Relaxed structures: amorphous Hf54Ti35La11 oxide

A learned potential made each cell by melting and quenching, and DFT then relaxed it at 0 K.

A cell of the glass, with its volume free (Hf18La4O66Ti12), relaxed in r2SCAN+rVV10:
100
Lattice="10.7431 0 0 0 10.7431 0 0 0 10.7431" pbc="T T T"
Hf 7.098 7.941 0.083
Hf 4.699 2.052 0.488
O 7.308 5.949 0.546
Hf 1.948 0.331 0.619
Ti 7.129 0.123 0.74
La 1.603 3.967 0.681
O 5.066 7.308 0.761
Hf 5.317 5.215 0.937
Ti 3.18 7.275 0.911
O 2.569 9.123 1.091
O 10.488 10.064 1.119
O 6.004 3.332 1.297
O 10.036 5.247 1.34
O 2.949 1.956 1.478
O 3.447 5.495 1.634
O 5.608 0.603 1.76
O 8.204 1.149 1.77
O 1.451 6.895 1.828
O 7.421 8.987 1.822
La 8.164 3.848 2.222
Hf 0.898 8.781 2.304
O 10.524 2.544 2.394
Hf 9.896 0.666 2.778
O 1.186 0.052 2.873
O 1.45 4.287 3.033
O 5.723 5.246 2.964
O 10.059 7.804 3.048
Hf 0.108 5.935 3.081
Ti 5.454 0.88 3.641
Hf 8.133 8.38 3.579
O 3.904 0.173 3.668
O 8.097 6.315 3.837
O 2.048 8.613 3.924
O 9.009 10.096 4.033
O 9.872 4.479 4.128
Ti 0.388 2.981 4.159
La 3.407 4.261 4.152
O 5.27 2.583 4.282
O 6.318 8.089 4.504
O 9.885 1.714 4.627
O 1.907 1.877 4.66
Hf 6.178 6.064 4.71
O 4.102 6.421 4.784
Hf 2.282 10.534 4.761
O 1.395 6.252 4.885
O 6.378 0.143 5.01
O 7.291 4.143 5.063
Ti 2.753 7.543 5.262
Ti 8.794 5.147 5.571
O 3.786 9.091 5.595
O 1.237 3.907 5.837
O 9.916 6.879 5.943
O 0.609 9.981 5.853
Hf 6.012 2.959 6.216
Hf 5.777 9.263 6.16
La 9.115 0.334 6.443
O 3.879 3.047 6.481
O 7.55 6.41 6.457
O 7.87 9.008 6.544
O 5.505 4.949 6.618
Hf 2.054 2.24 6.748
O 2.745 0.333 6.78
O 9.767 4.406 6.807
Hf 0.688 5.714 6.861
O 7.626 2.155 7.036
O 1.896 7.763 7.083
O 5.172 7.594 7.387
Ti 8.953 7.666 7.366
O 2.753 5.599 7.546
O 0.47 1.251 7.62
Hf 1.419 9.765 7.711
O 5.599 10.591 7.665
Ti 6.436 6.046 7.984
O 10.03 9.136 8.125
Ti 3.512 7.183 8.331
O 5.587 2.941 8.356
Hf 3.939 4.087 8.375
O 10.112 6.434 8.409
O 2.166 3.091 8.593
O 3.33 9.075 8.643
O 7.619 4.773 8.673
O 7.553 7.369 8.86
O 9.17 1.546 9.048
Ti 0.032 2.34 9.125
Hf 7.512 2.698 9.081
O 4.928 5.815 9.137
Ti 4.697 10.214 9.142
O 10.712 4.161 9.556
O 1.01 10.046 9.707
O 2.68 6.845 10
O 3.597 0.662 10.086
Hf 9.169 5.474 10.085
Ti 9.935 9.285 10.098
O 6.433 1.295 10.197
O 5.773 9.445 10.344
O 8.237 9.889 10.256
O 4.007 3.824 10.461
O 0.759 1.801 10.677
O 8.413 3.584 10.695
O 9.425 7.646 10.695

A cell of the glass, with its volume free (Hf19La4O68Ti12), relaxed in r2SCAN+rVV10:
103
Lattice="10.9647 0 0 0 10.9647 0 0 0 10.9647" pbc="T T T"
O 5.072 9.534 0.119
O 2.148 10.277 0.225
O 7.527 10.49 0.325
Ti 2.476 4.54 0.397
Hf 9.136 9.08 0.475
Hf 0.014 6.194 0.747
Hf 3.31 8.641 0.745
O 9.471 4.759 0.787
O 0.23 8.252 0.846
Ti 0.761 0.313 0.904
O 5.507 1.199 1.028
O 6.705 5.615 1.014
O 2.314 6.378 1.037
Hf 10.29 2.968 1.171
O 0.889 4.242 1.519
O 8.089 2.559 1.561
O 4.713 7.44 1.741
Hf 3.84 2.198 1.809
O 7.136 8.525 1.758
Hf 5.89 10.294 1.886
O 10.302 0.978 2.016
O 3.507 4.25 2.095
O 1.964 1.616 2.15
Ti 6.427 6.826 2.252
O 3.849 10.315 2.396
O 9.446 9.288 2.468
O 2.434 8.138 2.739
Hf 3.449 6.205 2.772
O 10.902 6.421 2.751
O 1.051 10.273 2.793
O 7.545 0.059 2.939
Hf 0.191 8.384 3.062
Hf 8.549 1.701 3.341
O 10.233 2.975 3.288
O 4.886 1.984 3.486
O 7.789 6.929 3.542
O 5.315 5.924 3.685
Hf 0.724 1.237 3.773
Hf 7.918 9.102 3.832
O 5.863 9.483 3.829
Ti 2.797 9.766 3.806
La 0.458 4.746 4.33
O 9.9 0.658 4.738
O 7.433 2.626 4.662
O 2.881 5.877 4.674
O 2.145 0.198 4.845
O 9.566 8.191 4.78
O 1.137 8.253 4.847
O 1.316 2.697 5.042
Ti 5.649 2.229 5.093
O 3.781 8.926 5.231
O 9.29 5.091 5.304
Ti 8.149 6.494 5.338
Ti 5.04 5.416 5.492
O 4.552 3.645 5.579
O 6.828 8.056 5.611
Ti 5.651 9.353 5.73
O 7.59 10.42 5.659
O 4.929 0.638 5.891
O 6.807 5.323 5.907
Hf 2.641 7.365 6.112
Ti 9.157 0.041 6.35
O 0.703 6.092 6.37
Hf 10.7 7.966 6.478
O 4.624 6.86 6.614
La 2.556 1.698 6.723
O 6.506 2.301 6.988
La 8.293 3.735 7.043
O 8.812 7.111 7.033
O 1.582 8.694 7.176
O 10.088 9.755 7.199
O 9.133 1.407 7.549
Ti 5.682 0.88 7.688
O 5.568 9.81 7.67
O 2.627 6.384 7.923
O 10.722 3.556 7.963
O 1.052 0.727 8.244
O 2.577 3.682 8.212
O 5.165 4.719 8.162
Hf 1.127 5.106 8.187
O 4.301 1.708 8.48
O 10.708 7.228 8.656
Hf 4.451 6.573 8.813
Ti 8.872 7.139 8.931
Hf 10.57 1.849 8.959
O 8.259 5.316 8.983
O 6.811 0.534 9.127
Ti 4.289 3.549 9.187
O 6.174 7.479 9.247
La 1.11 9.358 9.204
O 8.39 8.914 9.395
Hf 6.415 9.433 9.543
O 3.237 8.035 9.84
O 8.967 2.589 10.205
O 6.272 3.232 10.206
O 0.981 5.165 10.164
O 3.862 5.208 10.207
Hf 7.766 4.543 10.724
O 10.425 10.527 10.656
O 0.547 1.937 10.833
Hf 7.199 1.537 10.882
O 3.333 2.896 10.901
O 9.168 7.075 10.892

A cell of the glass, with its volume free (Hf18La4O66Ti12), relaxed in r2SCAN+rVV10:
100
Lattice="10.6773 0 0 0 10.6773 0 0 0 10.6773" pbc="T T T"
Hf 0.68 6.47 0.039
Ti 6.779 0.665 0.076
O 0.738 10.497 0.079
Ti 2.475 0.363 0.706
O 6.456 9.48 0.73
O 1.361 4.114 0.871
O 8.596 0.299 1.126
O 7.336 7.014 1.055
O 4.786 5.042 1.206
Hf 6.069 3.471 1.305
Ti 10.317 3.444 1.395
O 10.109 7.452 1.371
O 8.339 3.015 1.497
O 4.096 0.224 1.606
Hf 8.404 8.734 1.573
O 1.843 6.469 1.92
O 6.518 1.237 2.003
Hf 3.043 4.514 2.069
O 4.309 2.852 2.247
O 1.85 0.516 2.61
Ti 8.326 1.579 2.587
O 4.348 8.328 2.606
Ti 5.435 9.932 2.589
O 10.342 2.025 2.736
O 10.205 4.723 2.763
O 6.685 4.244 3.116
La 6.121 6.558 3.117
O 6.982 9.04 3.115
O 9.425 9.743 3.127
Ti 2.859 7.529 3.232
Hf 3.504 1.45 3.344
Hf 10.549 6.721 3.295
O 2.167 3.176 3.435
O 8.552 7.189 3.439
O 3.691 5.748 3.587
O 1.237 8.522 3.589
Hf 0.323 0.004 3.902
O 4.877 0.088 4.046
O 8.168 2.049 4.303
Hf 0.394 3.586 4.386
O 1.178 5.488 4.51
Hf 8.385 8.724 4.87
Hf 7.376 3.898 4.962
O 3.065 7.517 5.075
O 0.258 1.678 5.237
O 10.315 7.419 5.2
O 7.29 10.514 5.326
O 3.484 1.764 5.401
O 9.325 4.203 5.367
O 6.761 5.712 5.445
O 1.787 10.412 5.409
O 4.548 4.037 5.468
O 6.252 8.268 5.502
Hf 3.004 5.39 5.612
O 9.875 9.979 5.574
Hf 1.368 8.396 5.886
Ti 1.911 1.506 6.217
O 1.662 3.561 6.241
O 6.729 2.749 6.495
Ti 6.073 9.97 6.549
La 8.798 1.196 6.635
Ti 4.863 2.652 6.557
O 8.357 7.54 6.754
O 1.744 6.429 6.936
La 10.069 5.747 7.017
Hf 6.308 6.921 6.987
O 4.999 0.732 7.174
O 4.366 6.112 7.191
O 2.656 8.832 7.531
O 0.191 8.516 7.592
O 7.583 10.007 7.68
O 5.316 8.608 7.803
O 2.044 1.019 7.987
O 3.993 2.967 8.122
O 9.986 3.125 8.075
O 8.196 4.893 8.338
Hf 9.007 8.71 8.342
Hf 3.071 7.071 8.494
O 10.11 10.666 8.507
Hf 1.377 9.749 8.807
O 7.112 7.421 8.995
Hf 4.237 1.139 9.098
La 1.539 3.312 9.111
O 9.78 6.889 9.31
Ti 8.772 3.377 9.4
O 2.009 5.545 9.407
O 5.744 10.519 9.446
O 8.077 1.544 9.532
Ti 5.745 8.587 9.696
O 1.602 8.008 9.878
O 3.172 10.19 9.872
O 4.422 7.507 10.011
Hf 8.055 6.011 10.169
Ti 9.724 0.467 10.278
O 8.888 9.256 10.266
O 5.547 2.048 10.448
O 7.098 4.286 10.423
O 10.34 2.261 10.504
O 2.784 1.919 10.559
O 9.743 4.738 10.59

A cell of the glass, with its volume free (Hf19La4O68Ti12), relaxed in r2SCAN+rVV10:
103
Lattice="10.8761 0 0 0 10.8761 0 0 0 10.8761" pbc="T T T"
O 8.284 5.711 0.127
Hf 2.127 1.606 0.253
O 2.412 3.744 0.316
Hf 5.752 1.311 0.417
Hf 2.137 8.535 0.492
O 10.865 1.412 0.567
O 5.362 5.111 0.644
O 6.977 2.938 0.793
Ti 5.571 9.244 0.835
O 0.799 6.729 0.94
O 6.406 7.594 0.863
Hf 8.855 1.734 1.311
O 9.172 7.925 1.275
Hf 2.375 5.449 1.372
Ti 7.959 6.572 1.591
O 7.205 0.484 1.738
O 4.686 10.616 1.669
O 0.85 9.211 1.834
O 9.453 3.539 1.866
O 3.145 7.296 2
O 4.764 2.144 2.055
O 2.18 1.723 2.394
Hf 5.602 4.012 2.393
Hf 10.832 7.549 2.645
O 3.512 4.399 2.746
O 0.968 4.658 2.741
O 6.784 5.715 2.856
O 9.482 6.002 2.935
Ti 3.868 0.808 3.155
O 9.165 1.053 3.269
Ti 10.021 4.288 3.311
O 2.843 10.163 3.362
La 0.512 0.049 3.55
O 6.822 2.815 3.533
Ti 2.095 3.361 3.546
O 5.297 8.164 3.498
O 9.863 9.027 3.626
Hf 7.104 0.821 3.732
Hf 3.338 8.252 3.9
O 1.383 7.525 4.179
O 5.156 0.446 4.411
O 0.483 2.48 4.429
O 5.367 4.585 4.503
Hf 6.051 6.648 4.559
O 3.263 2.351 4.687
O 9.023 3.618 4.69
O 7.993 7.329 4.722
O 7.146 9.894 4.762
Ti 8.722 9.038 4.977
O 2.019 4.423 5.251
O 4.014 6.617 5.389
Hf 7.007 3.548 5.502
O 7.558 1.538 5.582
O 3.796 9.335 5.612
O 9.766 10.642 5.669
O 1.451 0.514 5.801
Hf 9.484 1.897 5.845
Hf 3.898 4.282 5.917
Ti 5.448 9.875 5.876
Ti 1.701 2.173 6.054
O 10.136 5.715 6.106
O 6.947 5.561 6.218
O 5.959 8.065 6.42
Ti 8.572 6.542 6.474
La 1.513 6.739 6.481
O 5.419 2.998 6.642
O 9.214 8.303 6.631
O 0.094 2.666 7.105
O 8.406 3.444 7.062
O 0.807 8.918 7.131
O 2.929 2.961 7.347
Ti 4.671 7.103 7.441
Ti 10.134 9.935 7.438
O 5.973 10.824 7.399
O 3.545 5.508 7.516
O 9.088 0.896 7.769
Hf 10.09 4.41 7.833
O 3.352 0.327 7.894
O 3.412 8.164 7.976
Hf 4.615 1.808 8.216
O 8.782 6.008 8.287
O 0.958 5.266 8.404
Hf 2.144 9.812 8.505
O 0.409 0.002 8.588
Hf 7.518 0.052 8.824
O 8.909 9.388 8.824
O 5.649 6.531 9.003
O 4.606 3.718 9.158
Hf 2.673 4.24 9.166
O 6.423 1.782 9.271
Hf 10.375 1.659 9.386
O 1.429 2.42 9.427
O 9.533 3.493 9.509
La 7.014 4.208 9.515
O 1.181 8.251 9.675
La 9.899 7.406 9.994
O 8.65 0.92 10.329
O 4.006 1.492 10.294
O 3.12 6.074 10.372
O 6.292 10.251 10.388
O 2.244 10.443 10.57
Ti 4.91 6.631 10.654
O 4.208 8.494 10.786

A cell of the glass, with its volume free (Hf19La4O68Ti12), relaxed in r2SCAN+rVV10:
103
Lattice="11.011 0 0 0 11.011 0 0 0 11.011" pbc="T T T"
O 10.957 7.663 0.027
Hf 1.122 0.603 0.144
La 4.829 0.827 0.318
Hf 9.529 2.668 0.326
O 2.229 6.358 0.429
Hf 2.086 8.516 0.622
O 7.638 7.983 0.674
O 7.657 3.482 0.948
Hf 0.18 5.842 0.864
O 6.441 10.236 0.938
O 8.535 1.024 1.312
O 4.145 8.558 1.32
Ti 8.25 10.287 1.252
O 0.729 9.966 1.364
O 0.089 1.684 1.48
La 2.895 3.934 1.566
O 9.415 6.123 1.759
O 6.655 5.948 1.895
O 3.67 1.595 2.254
Ti 8.076 7.065 2.28
O 9.66 3.438 2.396
O 1.198 5.238 2.44
O 9.058 9.034 2.56
Ti 7.816 2.981 2.706
O 1.888 8.109 2.654
O 3.76 6.23 3.031
O 6.374 1.688 3.066
O 4.742 3.851 3.089
Hf 0.038 9.229 3.116
Ti 4.033 8.307 3.203
Ti 10.702 2.121 3.253
O 1.329 2.875 3.483
Hf 5.625 5.67 3.575
O 10.864 0.182 3.707
Ti 4.545 2.106 3.701
O 10.935 7.281 3.844
O 5.796 7.882 3.763
O 8.703 1.783 3.939
O 3.713 9.919 3.928
O 7.224 4.165 3.994
Hf 1.797 6.344 4.014
O 7.988 6.759 4.212
O 7.518 10.302 4.609
Ti 7.183 1.044 4.718
O 0.343 5.037 4.997
O 3.074 7.666 4.969
Ti 7.413 8.539 5.049
O 0.727 9.395 5.132
O 5.308 1.033 5.175
O 3.391 2.59 5.162
Hf 9.816 6.385 5.256
O 10.862 2.124 5.365
Ti 0.318 0.378 5.544
Hf 1.479 3.412 5.482
O 2.756 5.115 5.526
O 5.624 5.349 5.649
O 9.206 8.35 5.748
Hf 2.774 9.458 5.678
O 2.117 0.492 5.944
Hf 7.279 4.163 6.08
O 7.508 2.188 6.287
O 8.978 4.975 6.472
O 6.501 8.639 6.53
Ti 4.128 5.025 6.732
Hf 3.949 1.316 6.751
O 10.947 6.852 6.913
Ti 10.874 8.652 6.922
O 10.398 10.768 6.978
O 4.082 10.056 7.123
O 1.657 9.004 7.419
O 1.206 3.17 7.513
O 4.003 3.318 7.556
O 5.647 0.885 7.775
O 6.601 4.078 7.949
O 3.978 6.217 7.97
Hf 6.24 9.937 8.053
La 10.442 4.697 8.446
O 7.927 0.149 8.489
Hf 7.118 2.108 8.47
O 9.894 8.77 8.501
O 3.013 1.081 8.602
Hf 2.805 9.972 8.884
Hf 9.905 10.824 8.966
Hf 2.618 3.172 9.076
O 1.783 5.101 9.137
O 7.128 8.579 9.31
O 8.693 3.029 9.429
O 0.868 10.367 9.505
O 4.924 9.861 9.619
O 8.809 6.007 9.653
O 2.83 8.1 9.743
Ti 3.229 6.157 9.794
O 10.554 1.394 10.033
O 5.989 2.338 10.081
Hf 9.028 7.893 10.108
O 3.9 4.353 10.31
La 6.568 4.783 10.312
O 5.093 6.654 10.432
O 9.192 9.973 10.729
O 2.329 2.25 10.881
O 10.829 4.202 10.858
Hf 5.746 8.453 10.911
O 2.848 10.463 10.998

A cell of the glass, with its volume free (Hf18La4O66Ti12), relaxed in r2SCAN+rVV10:
100
Lattice="10.8094 0 0 0 10.8094 0 0 0 10.8094" pbc="T T T"
Ti 2.029 9.246 0.246
Hf 0.727 1.825 0.399
O 9.816 2.958 0.632
O 1.569 3.905 0.593
O 7.6 1.208 0.725
La 10.289 5.267 0.705
O 8.091 6.11 0.75
O 3.672 8.422 0.715
O 9.332 9.562 0.932
O 4.245 5.384 1.137
O 6.409 9.498 1.17
Ti 5.757 1.179 1.294
Hf 6.234 5.004 1.261
Hf 7.905 8.094 1.319
O 5.307 2.881 1.557
O 10.248 0.859 1.698
O 2.096 1.686 1.8
Ti 2.575 4.958 1.816
O 1.344 9.7 1.858
Ti 8.673 1.884 2.125
O 7.77 3.681 2.092
O 4.397 0.172 2.238
O 1.264 6.104 2.333
O 6.325 7.12 2.275
Hf 4.841 8.934 2.407
Ti 10.278 9.874 2.602
O 9.543 8.069 2.824
Hf 2.433 0.335 3.139
O 6.809 1.194 3.055
O 9.677 5.355 3.143
O 4.047 7.235 3.303
O 2.842 4.038 3.421
O 6.036 4.99 3.47
O 8.956 10.759 3.568
O 9.276 2.591 3.835
O 0.563 0.195 3.935
Hf 0.096 6.759 3.929
La 4.955 2.687 3.965
Hf 8.12 4.499 3.99
O 6.166 8.889 4.005
Ti 5.834 6.731 4.109
O 3.497 9.613 4.13
O 1.12 8.401 4.255
Hf 7.071 10.601 4.509
O 3.033 1.428 4.729
Ti 10.198 1.254 4.822
Hf 2.9 7.732 4.885
O 7.546 6.504 4.951
O 6.851 3.245 5.114
O 1.741 5.889 5.091
O 5.504 0.596 5.414
Hf 2.14 3.935 5.376
O 0.603 2.503 5.481
O 4.682 6.652 5.639
O 8.252 9.277 5.702
O 8.287 1.057 5.843
O 10.105 6.723 5.84
O 8.948 4.322 5.923
Hf 3.763 10.754 6.132
O 3.972 3.802 6.169
Ti 8.534 7.47 6.255
Ti 7.946 2.815 6.445
O 3.493 8.738 6.547
O 10.534 0.377 6.571
Ti 8.949 10.338 7.074
O 2.404 0.982 7.349
O 1.255 4.004 7.347
Ti 4.916 7.474 7.381
O 6.38 8.415 7.381
Hf 0.608 1.89 7.657
Hf 10.005 4.978 7.675
O 9.571 2.843 7.778
O 6.695 2.964 7.755
Hf 5.046 4.198 7.84
O 8.588 6.512 7.784
O 9.717 8.903 7.812
O 6.076 5.91 7.879
O 4.663 0.113 7.957
O 3.699 5.659 8.635
O 8.109 10.803 8.657
O 4.229 8.153 9.006
O 3.913 3.169 9.092
Hf 3.494 1.211 9.158
O 0.416 5.528 9.167
O 1.56 2.46 9.391
Hf 2.124 4.547 9.365
O 8.901 4.726 9.384
Hf 7.429 6.153 9.447
O 10.539 0.697 9.546
La 6.068 9.663 9.493
La 8.08 2.516 9.719
Hf 9.759 9.612 9.755
O 8.104 8.182 10.031
O 0.642 8.618 10.136
O 6.47 4.353 10.15
Ti 3.985 6.819 10.339
O 2.328 0.09 10.39
O 5.128 0.883 10.382
O 5.835 6.81 10.592
O 2.318 6.163 10.725
